Relaxed structures: P41212 SiO2(001) on F-43m AlP(100)

5 cells of SiO2(001) on 8 of AlP(100), with [2-10] along [001]; the film is strained by −1.4% and −1.4% in the plane and −0.1% along its normal. The learned potential PET-MAD placed the film on the substrate, for up to three pairs of terminations. DFT then relaxed up to 6 Å on each side of the interface, with the rest of the substrate held and the rest of the film rigid, and the same atoms of each slab alone.

The interface (56 Al, 110 O, 56 P and 55 Si atoms), relaxed in r2SCAN+rVV10:
277
Lattice="7.7267 7.7267 0 -7.7267 7.7267 0 0 0 50.4" pbc="T T F"
Al 1.935 1.935 7.026
P -1.929 3.616 6.998
P 1.932 4.116 6.999
Al -1.928 5.798 7.026
Al 5.799 5.798 7.026
P -5.792 7.479 6.998
P 1.934 7.479 6.998
P -1.931 7.98 6.999
P 5.796 7.98 6.999
Al 1.935 9.661 7.026
P -1.929 11.343 6.998
P 1.932 11.843 6.999
Al 0.001 0 8.406
Al -3.862 3.863 8.406
Al 0 3.86 8.409
Al 3.865 3.863 8.406
Al -3.864 7.724 8.409
Al 0.001 7.727 8.406
Al 3.863 7.724 8.409
Al 0 11.587 8.409
P 0.017 1.929 9.799
P -3.846 5.792 9.799
P -0.017 5.794 9.797
P 3.881 5.792 9.799
P -3.88 9.657 9.797
P 0.017 9.656 9.799
P 3.847 9.657 9.797
P -0.017 13.521 9.797
Al -1.932 1.931 11.149
Al -5.795 5.794 11.149
Al 1.932 5.794 11.149
Al -1.932 9.657 11.149
Al -1.929 5.796 11.174
Al -5.792 9.659 11.174
Al 1.934 9.659 11.174
Al -1.929 13.522 11.174
P -1.932 3.863 12.526
P 1.932 3.863 12.526
P -5.795 7.727 12.526
P -1.932 7.727 12.526
P 1.932 7.727 12.526
P 5.795 7.727 12.526
P -1.932 11.59 12.526
P 1.932 11.59 12.526
Al 0 0 13.892
Al -3.863 3.863 13.892
Al 0 3.863 13.892
Al 3.863 3.863 13.892
Al -3.863 7.727 13.892
Al 0 7.727 13.892
Al 3.863 7.727 13.892
Al 0 11.59 13.892
P 0 1.932 15.258
P -3.863 5.795 15.258
P 0 5.795 15.258
P 3.863 5.795 15.258
P -3.863 9.658 15.258
P 0 9.658 15.258
P 3.863 9.658 15.258
P 0 13.522 15.258
Al -1.932 1.932 16.624
Al 1.932 1.932 16.624
Al -5.795 5.795 16.624
Al -1.932 5.795 16.624
Al 1.932 5.795 16.624
Al 5.795 5.795 16.624
Al -1.932 9.658 16.624
Al 1.932 9.658 16.624
P -1.932 3.863 17.99
P 1.932 3.863 17.99
P -5.795 7.727 17.99
P -1.932 7.727 17.99
P 1.932 7.727 17.99
P 5.795 7.727 17.99
P -1.932 11.59 17.99
P 1.932 11.59 17.99
Al -0.033 3.875 19.312
Al -3.839 7.599 19.308
Al -3.838 11.594 19.285
Al 7.699 7.719 19.379
Al -0.01 7.759 19.351
Al 3.88 7.918 19.369
Al 0.007 11.543 19.408
Al 3.841 11.525 19.484
P 4.109 5.907 20.458
P -3.839 9.577 20.472
P 0.017 5.8 20.645
P -0.108 1.981 20.688
P -0.057 9.61 20.843
P -0.015 13.484 20.804
P -3.793 5.755 20.865
P 3.818 9.659 21.098
Al 2.175 5.616 21.607
Al -5.757 9.583 21.788
Al -5.802 6.367 21.959
Al -2.139 9.679 22.069
Al 5.725 5.777 22.174
Al -1.78 5.927 22.227
Al -1.78 2.023 22.403
Al 1.697 9.193 22.433
P 2.805 3.718 22.898
P -6.339 8.051 23.346
P 1.827 6.953 23.444
P -2.771 11.604 23.4
P -2.284 7.803 23.531
P -1.134 4.098 23.607
P 5.695 7.713 23.759
Al 1.197 4.741 24.111
P 0.953 10.311 24.35
Al -4.434 8.038 24.692
Al 3.669 7.207 24.863
Al -0.895 8.972 24.974
O -4.996 6.439 25.244
Si -3.452 10.203 25.695
Si -0.7 4.332 25.847
O 0.911 4.399 25.781
Si 6.32 7.155 25.862
Si 1.542 9.009 26.048
O 4.897 6.168 26.086
O 2.927 8.212 26.065
O -1.913 9.82 26.072
O 0.018 14.157 26.071
O 0.16 7.914 26.18
Si 1.64 13.775 26.324
O -4.335 8.756 26.483
O -1.281 3.028 26.552
O 1.768 12.197 26.592
O -1.121 5.658 26.679
O -3.774 11.483 26.75
O 5.978 8.288 26.981
Si 4.306 5.186 27.368
Si -0.47 6.947 27.408
O 1.328 9.766 27.466
Si -1.883 2.037 27.651
O -5.669 6.783 27.721
Si -5.102 8.285 27.84
Si 1.28 11.324 27.843
O 2.99 5.916 27.936
O 1.321 1.483 28.042
O -1.779 7.598 28.059
O 4.379 10.311 28.088
O -0.181 11.838 28.229
O 0.658 6.735 28.548
O -2.391 12.973 28.606
O -1.032 2.074 29.021
O -4.1 8.41 29.094
O 2.234 11.52 29.119
Si 2.152 6.525 29.181
Si -0.975 12.682 29.333
Si 0.532 1.931 29.369
Si -2.536 8.13 29.368
Si 3.769 11.124 29.367
O -3.211 4.79 29.697
O 2.784 7.921 29.734
O -1.824 9.516 29.744
O 1.172 3.334 29.786
O -0.308 14.096 29.75
O 2.159 5.548 30.48
O 0.694 0.914 30.606
O -2.427 7.112 30.614
O 3.816 10.195 30.679
O -1.031 11.793 30.679
Si 1.908 4.034 31.025
Si -2.728 5.58 31.025
Si 3.453 8.67 31.025
Si -1.183 10.216 31.025
Si 0.362 14.852 31.025
O 3.295 3.336 31.453
O -1.341 4.882 31.453
O -5.977 6.427 31.453
O 4.84 7.972 31.453
O 0.204 9.518 31.453
O 0.932 3.975 32.309
O -3.704 5.521 32.309
O 2.477 8.611 32.309
O -2.159 10.157 32.309
O -0.613 14.793 32.309
Si -0.596 4.253 32.737
Si -5.232 5.798 32.737
Si 5.585 7.343 32.737
Si 0.949 8.889 32.737
Si -3.687 10.434 32.737
O -1.295 2.865 33.162
O 4.887 5.956 33.162
O 0.251 7.501 33.162
O -4.385 9.046 33.162
O 1.796 12.137 33.162
O -0.657 5.228 34.021
O -5.293 6.774 34.021
O 5.524 8.319 34.021
O 0.888 9.864 34.021
O -3.747 11.41 34.021
Si -1.921 2.12 34.449
Si 4.26 5.211 34.449
Si -0.376 6.756 34.449
Si -5.012 8.302 34.449
Si 1.17 11.392 34.449
O 2.874 5.911 34.876
O -1.762 7.457 34.876
O -6.398 9.002 34.876
O 4.419 10.547 34.876
O -0.217 12.093 34.876
O -0.946 2.179 35.733
O 5.235 5.269 35.733
O 0.599 6.815 35.733
O -4.037 8.36 35.733
O 2.145 11.451 35.733
Si 0.582 1.901 36.162
Si 2.128 6.537 36.162
Si -2.508 8.082 36.162
Si 3.673 11.173 36.162
Si -0.963 12.718 36.162
O 1.279 3.289 36.59
O -3.357 4.835 36.59
O 2.824 7.925 36.59
O -1.812 9.471 36.59
O -0.267 14.107 36.59
O 0.644 0.926 37.446
O 2.189 5.562 37.446
O -2.447 7.107 37.446
O 3.735 10.198 37.446
O -0.901 11.743 37.446
Si 1.908 4.034 37.875
Si -2.728 5.58 37.875
Si 3.453 8.67 37.875
Si -1.183 10.216 37.875
Si 0.362 14.852 37.875
O 3.295 3.336 38.303
O -1.341 4.882 38.303
O -5.977 6.427 38.303
O 4.84 7.972 38.303
O 0.204 9.518 38.303
O 0.936 3.968 39.164
O -3.7 5.513 39.164
O 2.481 8.604 39.164
O -2.155 10.149 39.164
O -0.61 14.785 39.164
Si -0.6 4.24 39.58
Si -5.236 5.785 39.58
Si 5.581 7.33 39.58
Si 0.945 8.876 39.58
Si -3.691 10.421 39.58
O -1.294 2.842 39.992
O 4.887 5.933 39.992
O 0.251 7.478 39.992
O -4.385 9.023 39.992
O 1.797 12.114 39.992
O -0.651 5.202 40.877
O -5.287 6.747 40.877
O 5.53 8.293 40.877
O 0.894 9.838 40.877
O -3.742 11.383 40.877
Si -1.918 2.097 41.29
Si 4.263 5.188 41.29
Si -0.373 6.733 41.29
Si -5.008 8.278 41.29
Si 1.173 11.369 41.29
O 2.861 5.875 41.703
O -1.775 7.42 41.703
O -6.411 8.965 41.703
O 4.406 10.511 41.703
O -0.23 12.056 41.703
O -0.894 2.224 42.536
O 5.288 5.314 42.536
O 0.652 6.86 42.536
O -3.984 8.405 42.536
O 2.197 11.496 42.536
Si 0.697 2.343 42.692
Si 2.242 6.979 42.692
Si -2.394 8.524 42.692
Si 3.787 11.615 42.692
Si -0.849 13.16 42.692
O 1.461 3.402 43.453
O -3.175 4.947 43.453
O 3.007 8.038 43.453
O -1.63 9.583 43.453
O -0.084 14.219 43.453

The strained slab of P41212 SiO2(001) alone (110 O and 55 Si atoms), relaxed in r2SCAN+rVV10:
165
Lattice="7.7267 7.7267 0 -7.7267 7.7267 0 0 0 33.6" pbc="T T F"
O -0.883 5.193 7.268
O 0.792 10.098 7.561
Si -1.317 4.832 8.672
Si 0.267 9.479 8.841
O 0.144 15.02 8.829
O -2.966 5.379 9.007
O -1.395 10.019 9.139
O -1.394 3.25 9.164
O 0.171 7.882 9.171
O 5.349 6.21 9.33
Si 6.439 7.397 9.301
Si -4.416 5.594 9.438
O -4.008 9.238 9.372
O 2.202 12.217 9.428
Si -2.856 10.316 9.453
O -0.568 5.475 10.016
O -3.424 11.683 9.971
O -4.91 6.932 10.104
O 5.717 8.603 10.053
O 0.947 10.011 10.285
Si -0.26 6.987 10.418
Si -1.788 2.44 10.461
Si 4.538 5.485 10.522
Si -4.797 8.469 10.59
Si 1.333 11.505 10.63
O 3.132 6.132 10.909
O -6.198 9.14 10.942
O -0.009 12.354 10.948
O -1.65 7.626 11.019
O 4.522 10.702 11.043
O -0.738 2.453 11.703
O 0.801 7.017 11.663
O 5.423 5.423 11.867
O -3.88 8.571 11.915
O 2.269 11.629 11.958
Si 0.752 2.109 12.194
Si 2.298 6.753 12.166
Si -2.329 8.272 12.304
Si 3.819 11.36 12.323
Si -0.754 12.913 12.259
O 1.492 3.461 12.656
O -3.213 5.062 12.659
O 2.996 8.137 12.656
O -1.663 9.702 12.657
O -0.096 14.323 12.659
O 0.774 1.129 13.486
O 2.338 5.756 13.452
O -0.683 11.942 13.539
O -2.261 7.329 13.602
O 3.934 10.421 13.62
Si 2.086 4.235 13.947
Si -2.55 5.781 13.947
Si -7.186 7.326 13.947
Si 3.631 8.871 13.947
Si -1.005 10.416 13.947
O 3.473 3.537 14.374
O -1.163 5.082 14.374
O -5.799 6.628 14.374
O 5.019 8.173 14.374
O 0.383 9.719 14.374
O 1.111 4.176 15.231
O -3.525 5.721 15.231
O 2.656 8.812 15.231
O -1.98 10.357 15.231
O -0.435 14.993 15.231
Si -0.418 4.454 15.658
Si -5.054 5.999 15.658
Si 5.763 7.544 15.658
Si 1.128 9.09 15.658
Si -3.509 10.635 15.658
O -1.116 3.066 16.084
O 5.065 6.157 16.084
O 0.429 7.702 16.084
O -4.207 9.247 16.084
O 1.974 12.338 16.084
O -0.478 5.429 16.942
O -5.114 6.974 16.942
O 5.703 8.52 16.942
O 1.067 10.065 16.942
O -3.569 11.61 16.942
Si -1.743 2.321 17.37
Si 4.439 5.412 17.37
Si -0.197 6.957 17.37
Si -4.833 8.502 17.37
Si 1.348 11.593 17.37
O 3.053 6.112 17.798
O -1.583 7.658 17.798
O -6.22 9.203 17.798
O 4.598 10.748 17.798
O -0.038 12.293 17.798
O -0.767 2.379 18.654
O 5.414 5.47 18.654
O 0.778 7.015 18.654
O -3.858 8.561 18.654
O 2.323 11.651 18.654
Si 0.761 2.102 19.083
Si 2.306 6.738 19.083
Si -2.33 8.283 19.083
Si 3.852 11.374 19.083
Si -0.784 12.919 19.083
O 1.457 3.49 19.512
O -3.179 5.036 19.512
O 3.002 8.126 19.512
O -1.634 9.671 19.512
O -0.088 14.308 19.512
O 0.822 1.127 20.368
O 2.368 5.763 20.368
O -2.268 7.308 20.368
O 3.913 10.399 20.368
O -0.723 11.944 20.368
Si 2.086 4.235 20.797
Si -2.55 5.781 20.797
Si -7.186 7.326 20.797
Si 3.631 8.871 20.797
Si -1.005 10.416 20.797
O 3.473 3.537 21.225
O -1.163 5.082 21.225
O -5.799 6.628 21.225
O 5.019 8.173 21.225
O 0.383 9.719 21.225
O 1.114 4.169 22.086
O -3.522 5.714 22.086
O 2.659 8.805 22.086
O -1.977 10.35 22.086
O -0.431 14.986 22.086
Si -0.421 4.44 22.502
Si -5.058 5.986 22.502
Si 5.76 7.531 22.502
Si 1.124 9.076 22.502
Si -3.512 10.622 22.502
O -1.115 3.043 22.914
O 5.066 6.133 22.914
O 0.43 7.679 22.914
O -4.206 9.224 22.914
O 1.975 12.315 22.914
O -0.473 5.403 23.799
O -5.109 6.948 23.799
O 5.709 8.493 23.799
O 1.073 10.039 23.799
O -3.563 11.584 23.799
Si -1.739 2.298 24.212
Si 4.442 5.388 24.212
Si -0.194 6.934 24.212
Si -4.83 8.479 24.212
Si 1.351 11.57 24.212
O 3.04 6.075 24.625
O -1.596 7.621 24.625
O -6.232 9.166 24.625
O 4.585 10.711 24.625
O -0.051 12.257 24.625
O -0.715 2.425 25.458
O 5.466 5.515 25.458
O 0.83 7.061 25.458
O -3.806 8.606 25.458
O 2.375 11.697 25.458
Si 0.875 2.544 25.614
Si -3.761 4.089 25.614
Si 2.42 7.18 25.614
Si -2.216 8.725 25.614
Si -0.67 13.361 25.614
O 1.64 3.603 26.375
O -2.996 5.148 26.375
O 3.185 8.239 26.375
O -1.451 9.784 26.375
O 0.094 14.42 26.375

The interface (56 Al, 110 O, 56 P and 55 Si atoms), relaxed in r2SCAN+rVV10:
277
Lattice="7.7267 7.7267 0 -7.7267 7.7267 0 0 0 51.84" pbc="T T F"
P -1.93 3.85 6.782
P -5.793 7.714 6.782
P 1.934 7.714 6.782
P -1.929 11.577 6.782
Al -3.37 3.862 8.474
Al -0.495 3.865 8.478
Al -7.234 7.725 8.474
Al -4.359 7.729 8.478
Al 0.493 7.725 8.474
Al 3.368 7.729 8.478
Al -3.37 11.589 8.474
Al -0.495 11.592 8.478
P 0.002 1.931 9.746
P -3.861 5.794 9.746
P -0.004 5.797 9.749
P 3.865 5.794 9.746
P -3.867 9.661 9.749
P 0.002 9.658 9.746
P 3.86 9.661 9.749
P -0.003 13.524 9.749
Al 1.932 1.963 11.129
Al -1.931 5.826 11.129
Al 1.933 5.763 11.125
Al 5.795 5.826 11.129
Al -1.93 9.626 11.125
Al 5.796 9.626 11.125
Al 1.932 9.689 11.129
Al 1.933 13.489 11.125
P -1.931 3.861 12.466
P 1.931 3.864 12.505
P -5.794 7.724 12.466
P -1.932 7.727 12.505
P 1.932 7.724 12.466
P 5.795 7.727 12.505
P -1.931 11.587 12.466
P 1.931 11.59 12.505
Al 0 0 13.846
Al -3.863 3.863 13.846
Al 0 3.863 13.846
Al 3.863 3.863 13.846
Al -3.863 7.727 13.846
Al 0 7.727 13.846
Al 3.863 7.727 13.846
Al 0 11.59 13.846
P 0 1.932 15.212
P -3.863 5.795 15.212
P 0 5.795 15.212
P 3.863 5.795 15.212
P -3.863 9.658 15.212
P 0 9.658 15.212
P 3.863 9.658 15.212
P 0 13.522 15.212
Al -1.932 1.932 16.578
Al 1.932 1.932 16.578
Al -5.795 5.795 16.578
Al -1.932 5.795 16.578
Al 1.932 5.795 16.578
Al 5.795 5.795 16.578
Al -1.932 9.658 16.578
Al 1.932 9.658 16.578
P -1.932 3.863 17.944
P 1.932 3.863 17.944
P -5.795 7.727 17.944
P -1.932 7.727 17.944
P 1.932 7.727 17.944
P 5.795 7.727 17.944
P -1.932 11.59 17.944
P 1.932 11.59 17.944
Al 0 0 19.31
Al -3.863 3.863 19.31
Al 0 3.863 19.31
Al 3.863 3.863 19.31
Al -3.863 7.727 19.31
Al 0 7.727 19.31
Al 3.863 7.727 19.31
Al 0 11.59 19.31
P 3.881 9.659 20.63
P -0.022 1.941 20.681
P -3.744 5.787 20.666
P 0.002 5.781 20.716
P 3.765 5.777 20.689
P -3.87 9.68 20.686
P 0.004 9.669 20.677
P -0.055 13.528 20.695
Al -5.733 5.791 21.887
Al 1.905 2.013 22.044
Al 5.676 5.794 22.041
Al 1.977 9.638 21.99
Al 5.758 9.678 22.029
Al -1.925 9.706 22.063
Al 1.868 5.675 22.166
Al -1.856 5.829 22.173
P -5.72 7.713 23.207
P 2.032 11.616 23.265
P 1.891 7.715 23.352
P 5.557 7.745 23.409
P -2.046 11.639 23.448
P -1.796 3.787 23.524
P -1.904 7.833 23.505
P 1.798 3.768 23.703
Al 7.673 7.684 24.286
Al -3.795 4.426 24.464
Al 0.093 8.688 24.52
Al 0.046 11.256 24.489
Al -3.903 8.038 24.754
Al 3.617 7.389 24.864
Al -3.898 11.401 24.947
Al -0.14 3.058 25.171
O -3.753 9.663 25.792
P -4.017 6.094 25.983
O 0.406 12.036 26.007
P 0.713 0.959 26.072
P 4.273 5.623 26.249
O 2.64 8.115 26.389
O -1.011 3.191 26.735
P 1.092 8.967 26.708
Si 1.049 11.277 27.264
Si 2.832 6.752 27.448
Si -0.756 1.758 27.49
Si -3.583 9.506 27.476
Si -2.657 6.455 27.668
O 1.425 6.135 27.874
O -1.063 6.267 27.901
O -3.011 8.053 27.857
O -2.518 10.623 27.943
O 2.315 12.027 27.935
O 5.608 8.703 27.964
O -4.999 9.841 28.166
O -0.034 11.317 28.463
O -3.228 5.502 28.841
O 3.408 7.486 28.757
O 0.134 1.795 28.852
Si 0.182 6.063 28.916
Si -1.385 10.766 29.102
Si -4.498 4.598 29.235
Si 4.923 7.846 29.17
Si -6.056 9.34 29.301
O 5.631 6.444 29.511
O 0.395 4.628 29.657
O -5.668 7.822 29.672
O -1.119 9.306 29.703
O 3.657 10.845 29.703
O 0.129 7.117 30.154
O -1.825 11.732 30.31
O -5.101 5.439 30.489
O 1.768 2.524 30.62
O 4.81 8.647 30.56
Si -0.288 8.526 30.835
Si -1.823 13.262 30.822
Si 1.215 4.013 30.92
Si -5.025 7.011 30.923
Si 4.364 10.135 30.958
O -1.999 3.183 31.29
O 2.564 4.817 31.275
O -3.591 7.659 31.329
O 1.065 9.286 31.305
O -0.394 13.79 31.349
O 4.876 5.598 32.075
O -1.257 8.465 32.138
O 0.282 3.999 32.232
O -5.919 7.167 32.249
O 3.38 10.15 32.228
Si -1.265 3.728 32.596
Si 3.372 5.274 32.596
Si -2.81 8.364 32.596
Si 1.826 9.909 32.596
Si 0.281 14.546 32.596
O -0.417 0.479 33.024
O -1.962 5.115 33.024
O 2.674 6.661 33.024
O -3.508 9.751 33.024
O 1.128 11.297 33.024
O -1.324 2.753 33.88
O 3.312 4.298 33.88
O -2.869 7.389 33.88
O 1.767 8.934 33.88
O 0.222 13.57 33.88
Si -1.046 1.224 34.307
Si -2.591 5.86 34.307
Si 2.045 7.406 34.307
Si -4.137 10.496 34.307
Si 0.499 12.042 34.307
O -3.979 5.162 34.733
O 0.657 6.707 34.733
O 5.293 8.252 34.733
O -5.524 9.798 34.733
O -0.889 11.343 34.733
O -0.071 1.164 35.591
O -1.616 5.8 35.591
O 3.02 7.345 35.591
O -3.161 10.436 35.591
O 1.475 11.981 35.591
Si -0.088 6.081 36.02
Si 4.548 7.626 36.02
Si -6.269 9.171 36.02
Si -1.633 10.717 36.02
Si 3.003 12.262 36.02
O 0.612 4.694 36.447
O 5.248 6.24 36.447
O -5.569 7.785 36.447
O -0.933 9.331 36.447
O 3.703 10.876 36.447
O 1.516 2.42 37.303
O -4.666 5.511 37.303
O -0.03 7.056 37.303
O 4.606 8.601 37.303
O -1.575 11.692 37.303
Si 1.238 3.948 37.733
Si -4.943 7.039 37.733
Si -0.307 8.584 37.733
Si 4.329 10.13 37.733
Si -1.853 13.22 37.733
O -2.01 3.099 38.161
O 2.627 4.645 38.161
O -3.555 7.735 38.161
O 1.081 9.281 38.161
O -0.464 13.917 38.161
O 0.263 4.01 39.017
O 4.899 5.555 39.017
O -5.918 7.1 39.017
O -1.282 8.646 39.017
O 3.354 10.191 39.017
Si -1.265 3.728 39.446
Si 3.372 5.274 39.446
Si -2.81 8.364 39.446
Si 1.826 9.909 39.446
Si 0.281 14.546 39.446
O -0.417 0.479 39.874
O -1.962 5.115 39.874
O 2.674 6.661 39.874
O -3.508 9.751 39.874
O 1.128 11.297 39.874
O -1.331 2.756 40.735
O 3.305 4.301 40.735
O -2.876 7.392 40.735
O 1.76 8.938 40.735
O 0.214 13.574 40.735
Si -1.059 1.221 41.151
Si -2.605 5.857 41.151
Si 2.031 7.402 41.151
Si -4.15 10.493 41.151
Si 0.486 12.038 41.151
O -4.002 5.163 41.563
O 0.634 6.708 41.563
O 5.27 8.253 41.563
O -5.548 9.799 41.563
O -0.912 11.344 41.563
O -0.097 1.169 42.448
O -1.642 5.806 42.448
O 2.994 7.351 42.448
O -3.188 10.442 42.448
O 1.448 11.987 42.448
Si 1.434 1.448 42.861
Si -0.111 6.084 42.861
Si 4.525 7.63 42.861
Si -1.657 10.72 42.861
Si 2.979 12.266 42.861
O 0.576 4.682 43.273
O 5.212 6.227 43.273
O -5.606 7.772 43.273
O -0.97 9.318 43.273
O 3.666 10.863 43.273
O 1.561 2.472 44.107
O -4.62 5.563 44.107
O 0.016 7.108 44.107
O 4.652 8.653 44.107
O -1.53 11.744 44.107
Si 1.68 4.063 44.263
Si -4.501 7.153 44.263
Si 0.135 8.699 44.263
Si 4.771 10.244 44.263
Si -1.411 13.335 44.263
O -1.897 3.282 45.024
O 2.739 4.827 45.024
O -3.442 7.918 45.024
O 1.193 9.463 45.024
O -0.352 14.099 45.024

The interface (56 Al, 110 O, 56 P and 55 Si atoms), relaxed in r2SCAN+rVV10:
277
Lattice="7.7267 7.7267 0 -7.7267 7.7267 0 0 0 51.84" pbc="T T F"
P -1.93 3.85 6.726
P -5.793 7.714 6.726
P 1.934 7.714 6.726
P -1.929 11.577 6.726
Al -3.37 3.862 8.418
Al -0.495 3.865 8.422
Al -7.234 7.725 8.418
Al -4.359 7.729 8.422
Al 0.493 7.725 8.418
Al 3.368 7.729 8.422
Al -3.37 11.589 8.418
Al -0.495 11.592 8.422
P 0.002 1.931 9.69
P -3.861 5.794 9.69
P -0.004 5.797 9.693
P 3.865 5.794 9.69
P -3.867 9.661 9.693
P 0.002 9.658 9.69
P 3.86 9.661 9.693
P -0.003 13.524 9.693
Al 1.932 1.963 11.073
Al -1.931 5.826 11.073
Al 1.933 5.763 11.068
Al 5.795 5.826 11.073
Al -1.93 9.626 11.068
Al 5.796 9.626 11.068
Al 1.932 9.689 11.073
Al 1.933 13.489 11.068
P -1.931 3.861 12.409
P 1.931 3.864 12.448
P -5.794 7.724 12.409
P -1.932 7.727 12.448
P 1.932 7.724 12.409
P 5.795 7.727 12.448
P -1.931 11.587 12.409
P 1.931 11.59 12.448
Al 0 0 13.79
Al -3.863 3.863 13.79
Al 0 3.863 13.79
Al 3.863 3.863 13.79
Al -3.863 7.727 13.79
Al 0 7.727 13.79
Al 3.863 7.727 13.79
Al 0 11.59 13.79
P 0 1.932 15.156
P -3.863 5.795 15.156
P 0 5.795 15.156
P 3.863 5.795 15.156
P -3.863 9.658 15.156
P 0 9.658 15.156
P 3.863 9.658 15.156
P 0 13.522 15.156
Al -1.932 1.932 16.522
Al 1.932 1.932 16.522
Al -5.795 5.795 16.522
Al -1.932 5.795 16.522
Al 1.932 5.795 16.522
Al 5.795 5.795 16.522
Al -1.932 9.658 16.522
Al 1.932 9.658 16.522
P -1.932 3.863 17.888
P 1.932 3.863 17.888
P -5.795 7.727 17.888
P -1.932 7.727 17.888
P 1.932 7.727 17.888
P 5.795 7.727 17.888
P -1.932 11.59 17.888
P 1.932 11.59 17.888
Al 0 0 19.253
Al -3.863 3.863 19.253
Al 0 3.863 19.253
Al 3.863 3.863 19.253
Al -3.863 7.727 19.253
Al 0 7.727 19.253
Al 3.863 7.727 19.253
Al 0 11.59 19.253
P 0.05 1.935 20.645
P -3.977 5.797 20.615
P 0.01 5.792 20.577
P 3.921 5.785 20.619
P -0.002 9.646 20.622
P -3.874 9.658 20.624
P 3.873 9.65 20.596
P -0.02 13.517 20.666
Al -1.98 5.788 21.829
Al 1.958 5.756 21.897
Al 5.804 9.62 21.942
Al -1.942 9.638 21.987
Al 1.949 9.598 21.969
Al -5.749 9.703 22.068
Al -1.922 13.516 22.083
Al 1.865 13.546 22.116
P -1.957 3.891 23.177
P -1.997 7.635 23.261
P 2.08 7.618 23.271
P 2.029 3.973 23.435
P 5.832 7.783 23.432
P -2.032 11.516 23.427
P 1.853 11.482 23.379
P -5.877 7.817 23.497
Al 0.033 7.909 24.3
Al -0.039 3.619 24.431
Al -3.897 4.353 24.438
Al -3.898 7.102 24.522
Al -0.096 10.777 24.473
Al 3.956 7.351 24.75
Al -0.066 0.201 24.954
Al -3.824 11.525 24.999
O 0.196 14.119 25.779
O -4.545 10.245 25.915
O -3.059 4.343 26.06
P 0.073 9.212 26.143
O 3.129 7.804 26.213
P 5.061 5.586 26.328
P -0.311 2.455 26.352
P -4.319 5.732 26.371
Si -0.425 13.452 27.102
Si -2.147 3.485 27.185
Si 3.568 6.811 27.404
Si -4.627 9.691 27.424
Si -1.552 8.728 27.6
O -0.138 11.914 27.593
O -5.736 8.499 27.671
O -3.13 9.117 27.699
O 2.451 5.723 27.834
O 4.621 10.053 27.763
O -1.423 7.129 27.851
O 0.199 14.31 28.336
O -1.94 4.615 28.352
O 2.67 3.135 28.465
O 3.985 7.673 28.706
O -0.838 9.54 28.819
Si -6.694 7.887 28.853
Si 2.406 4.621 29.025
Si -1.994 6.117 28.986
Si -0.563 11.119 28.973
Si 4.085 9.25 29.053
O -0.189 1.083 29.376
O -1.975 11.773 29.387
O -3.44 6.65 29.488
O 2.658 9.874 29.465
O 0.969 4.905 29.675
O -5.733 7.621 30.128
O 3.457 4.873 30.231
O 0.516 11.236 30.157
O -1.111 6.212 30.334
O 5.101 9.373 30.292
Si -1.078 1.419 30.681
Si -4.211 7.452 30.67
Si 1.937 10.665 30.673
Si -2.772 12.257 30.694
Si 0.393 5.906 30.814
O -0.511 2.846 31.144
O 1.158 7.301 31.12
O -3.55 8.87 31.123
O 2.739 11.986 31.113
O 5.655 5.891 31.162
O 6.728 8.09 31.906
O -2.701 11.2 31.916
O -4.233 6.583 32.028
O 1.849 9.678 31.955
O 0.433 5.074 32.187
Si 0.171 3.499 32.416
Si -4.466 5.044 32.416
Si 6.352 6.589 32.416
Si 1.716 8.135 32.416
Si -2.92 9.68 32.416
O 1.558 2.801 32.844
O -3.078 4.346 32.844
O 3.103 7.437 32.844
O -1.533 8.982 32.844
O 0.012 13.618 32.844
O -0.805 3.44 33.7
O 5.376 6.53 33.7
O 0.74 8.075 33.7
O -3.896 9.621 33.7
O 2.286 12.711 33.7
Si -2.333 3.717 34.128
Si 3.848 6.808 34.128
Si -0.788 8.353 34.128
Si -5.424 9.898 34.128
Si 0.757 12.989 34.128
O 3.15 5.42 34.553
O -1.486 6.965 34.553
O -6.122 8.511 34.553
O 4.695 10.056 34.553
O 0.059 11.601 34.553
O 2.242 3.147 35.412
O -2.394 4.692 35.412
O 3.788 7.783 35.412
O -0.849 9.329 35.412
O 0.697 13.965 35.412
Si 2.523 4.675 35.84
Si -2.113 6.221 35.84
Si -6.749 7.766 35.84
Si 4.069 9.311 35.84
Si -0.567 10.857 35.84
O -0.408 0.74 36.267
O 1.137 5.376 36.267
O -3.499 6.921 36.267
O 2.682 10.012 36.267
O -1.954 11.557 36.267
O 3.498 4.734 37.124
O -1.138 6.279 37.124
O -5.774 7.824 37.124
O 5.044 9.37 37.124
O 0.408 10.915 37.124
Si -1.155 1.365 37.553
Si 0.391 6.001 37.553
Si -4.245 7.547 37.553
Si 1.936 10.637 37.553
Si -2.7 12.183 37.553
O -0.458 2.754 37.981
O 5.723 5.844 37.981
O 1.087 7.39 37.981
O -3.549 8.935 37.981
O 2.632 12.025 37.981
O 0.452 5.026 38.837
O -4.184 6.571 38.837
O 6.633 8.117 38.837
O 1.998 9.662 38.837
O -2.638 11.207 38.837
Si 0.171 3.499 39.266
Si -4.466 5.044 39.266
Si 6.352 6.589 39.266
Si 1.716 8.135 39.266
Si -2.92 9.68 39.266
O 1.558 2.801 39.694
O -3.078 4.346 39.694
O 3.103 7.437 39.694
O -1.533 8.982 39.694
O 0.012 13.618 39.694
O -0.799 3.452 40.558
O 5.383 6.543 40.558
O 0.747 8.088 40.558
O -3.89 9.633 40.558
O 2.292 12.724 40.558
Si -2.333 3.718 40.978
Si 3.848 6.808 40.978
Si -0.788 8.354 40.978
Si -5.424 9.899 40.978
Si 0.758 12.99 40.978
O 3.161 5.421 41.42
O -1.475 6.967 41.42
O -6.111 8.512 41.42
O 4.707 10.057 41.42
O 0.071 11.602 41.42
O 2.228 3.155 42.254
O -2.408 4.7 42.254
O 3.773 7.791 42.254
O -0.863 9.336 42.254
O 0.682 13.972 42.254
Si 2.527 4.679 42.702
Si -2.109 6.225 42.702
Si -6.745 7.77 42.702
Si 4.072 9.315 42.702
Si -0.564 10.861 42.702
O -0.376 0.803 43.137
O 1.17 5.439 43.137
O -3.466 6.985 43.137
O 2.715 10.075 43.137
O -1.921 11.621 43.137
O 3.519 4.624 43.98
O -1.117 6.169 43.98
O -5.753 7.714 43.98
O 5.064 9.26 43.98
O 0.428 10.805 43.98
Si 0.063 5.12 44.271
Si -4.573 6.666 44.271
Si 6.245 8.211 44.271
Si 1.608 9.756 44.271
Si -3.027 11.302 44.271
O 0.095 3.948 45.221
O -4.541 5.494 45.221
O 6.276 7.039 45.221
O 1.64 8.584 45.221
O -2.996 10.13 45.221
